Relaxed structures: P4/mmm TiAl(110) on P42/mnm GeO2(100)

3 cells of TiAl(110) on 4 of GeO2(100), with [1-1-1] along [001]; the film is strained by +3.9% and +0.8% in the plane and −2.2% along its normal. The learned potential PET-MAD placed the film on the substrate, for up to three pairs of terminations. DFT then relaxed up to 6 Å on each side of the interface, with the rest of the substrate held and the rest of the film rigid, and the same atoms of each slab alone.

The interface (18 Al, 32 Ge, 64 O and 18 Ti atoms), relaxed in r2SCAN+rVV10:
132
Lattice="-5.7505 0 0 -2.8753 -8.7991 0 0 0 43.2" pbc="T T F"
O -5.751 -7.196 7.208
O -2.876 -7.196 7.208
O -5.751 -2.797 7.208
O -2.876 -2.797 7.208
Ge -7.189 -6.675 8.18
Ge -4.314 -6.675 8.18
Ge -4.314 -2.275 8.18
Ge -1.438 -2.275 8.18
O -5.75 -5.596 8.95
O -2.875 -5.596 8.95
O -5.75 -1.196 8.95
O -2.875 -1.196 8.95
O -7.188 -7.876 9.565
O -4.313 -7.876 9.565
O -4.313 -3.476 9.565
O -1.438 -3.476 9.565
Ge -5.75 -8.797 10.379
Ge -2.875 -8.797 10.379
Ge -5.75 -4.397 10.379
Ge -2.875 -4.397 10.379
O -7.188 -5.254 11.223
O -4.312 -5.254 11.223
O -4.312 -0.855 11.223
O -1.437 -0.855 11.223
O -5.751 -7.454 11.73
O -2.875 -7.454 11.73
O -5.751 -3.055 11.73
O -2.875 -3.055 11.73
Ge -7.188 -6.599 12.581
Ge -4.313 -6.599 12.581
Ge -4.313 -2.2 12.581
Ge -1.438 -2.2 12.581
O -5.75 -5.744 13.437
O -2.875 -5.744 13.437
O -5.75 -1.344 13.437
O -2.875 -1.344 13.437
O -7.188 -7.943 13.925
O -4.313 -7.943 13.925
O -4.313 -3.544 13.925
O -1.438 -3.544 13.925
Ge -5.75 -4.4 14.781
Ge -2.875 -4.4 14.781
Ge -2.875 0 14.781
Ge 0 0 14.781
O -7.188 -5.255 15.637
O -4.313 -5.255 15.637
O -4.313 -0.856 15.637
O -1.438 -0.856 15.637
O -5.75 -7.455 16.125
O -2.875 -7.455 16.125
O -5.75 -3.055 16.125
O -2.875 -3.055 16.125
Ge -7.188 -6.599 16.981
Ge -4.313 -6.599 16.981
Ge -4.313 -2.2 16.981
Ge -1.438 -2.2 16.981
O -5.75 -5.744 17.837
O -2.875 -5.744 17.837
O -5.75 -1.344 17.837
O -2.875 -1.344 17.837
O -7.188 -7.943 18.325
O -4.313 -7.943 18.325
O -4.313 -3.544 18.325
O -1.438 -3.544 18.325
Ge -5.75 -4.4 19.181
Ge -2.875 -4.4 19.181
Ge -2.875 0 19.181
Ge 0 0 19.181
O -4.312 -0.851 20.049
O -1.439 -0.854 20.044
O -7.188 -5.243 20.05
O -4.313 -5.247 20.056
O -5.74 -7.444 20.523
O -2.877 -7.445 20.523
O -5.745 -3.056 20.517
O -2.881 -3.054 20.516
Ge -7.183 -6.584 21.373
Ge -4.311 -6.606 21.403
Ge -4.312 -2.211 21.366
Ge -1.44 -2.207 21.357
O -5.752 -1.37 22.248
O -5.744 -5.739 22.283
O -2.878 -5.746 22.274
O -2.875 -1.363 22.258
O -7.183 -7.913 22.682
O -1.438 -3.518 22.697
O -4.299 -7.962 22.78
O -4.306 -3.502 22.784
Ge -5.764 -4.365 23.634
Ge -2.845 -4.362 23.59
Ge -5.696 -0.052 23.569
Ge -2.92 -0.024 23.583
O -4.594 -6.232 25.055
O -7.312 -7.056 25.293
O -1.555 -2.308 25.425
Ti -4.393 -0.126 25.907
Al -1.49 -0.558 25.988
Ti -3.129 -6.28 26.14
O -4.231 -2.133 26.123
Al -5.926 -6.315 26.278
Al -2.826 -3.316 26.315
Ti -5.861 -3.25 26.436
Ti -4.45 -7.887 28.21
Al -4.478 -4.895 28.283
Ti -1.617 -4.778 28.277
Ti -4.428 -1.847 28.317
Al -7.326 -7.764 28.394
Al -1.528 -1.938 28.473
Al -5.896 -6.326 30.218
Ti -3.053 -6.301 30.278
Ti -5.853 -3.42 30.284
Al -3.012 -3.39 30.256
Al -5.873 -0.44 30.266
Ti -2.999 -0.442 30.315
Al -7.32 -7.782 32.204
Ti -4.445 -7.785 32.202
Ti -7.32 -4.852 32.202
Al -4.445 -4.849 32.204
Ti -4.445 -1.919 32.202
Al -1.569 -1.916 32.204
Ti -3.007 -6.316 34.114
Ti -5.883 -3.382 34.114
Ti -3.007 -0.449 34.114
Al -5.884 -6.314 34.164
Al -3.008 -3.381 34.164
Al -5.884 -0.448 34.164
Ti -4.453 -7.784 36.037
Ti -7.328 -4.851 36.037
Ti -4.453 -1.918 36.037
Al -7.324 -7.782 36.057
Al -4.449 -4.849 36.057
Al -1.574 -1.916 36.057

The strained slab of P4/mmm TiAl(110) alone (18 Al and 18 Ti atoms), relaxed in r2SCAN+rVV10:
36
Lattice="-5.7505 0 0 -2.8753 -8.7991 0 0 0 23.04" pbc="T T F"
Al -5.861 -6.315 6.726
Ti -2.987 -6.316 6.748
Ti -5.862 -3.383 6.748
Al -2.986 -3.382 6.726
Al -5.861 -0.449 6.726
Ti -2.986 -0.45 6.748
Al -7.298 -7.781 8.592
Al -4.423 -4.848 8.591
Al -1.548 -1.915 8.592
Ti -4.422 -7.781 8.657
Ti -7.298 -4.848 8.657
Ti -4.423 -1.914 8.657
Al -5.859 -6.313 10.557
Ti -2.984 -6.313 10.571
Ti -5.859 -3.381 10.571
Al -2.984 -3.38 10.557
Al -5.859 -0.447 10.557
Ti -2.984 -0.447 10.571
Al -7.295 -7.778 12.476
Ti -4.42 -7.781 12.474
Ti -7.295 -4.848 12.474
Al -4.42 -4.845 12.476
Ti -4.42 -1.915 12.474
Al -1.545 -1.912 12.476
Al -5.859 -6.31 14.437
Ti -2.983 -6.311 14.387
Ti -5.858 -3.378 14.387
Al -2.984 -3.377 14.437
Al -5.859 -0.444 14.437
Ti -2.983 -0.445 14.387
Al -7.3 -7.778 16.33
Ti -4.428 -7.78 16.31
Ti -7.303 -4.847 16.31
Al -4.425 -4.845 16.33
Ti -4.428 -1.914 16.31
Al -1.549 -1.912 16.33
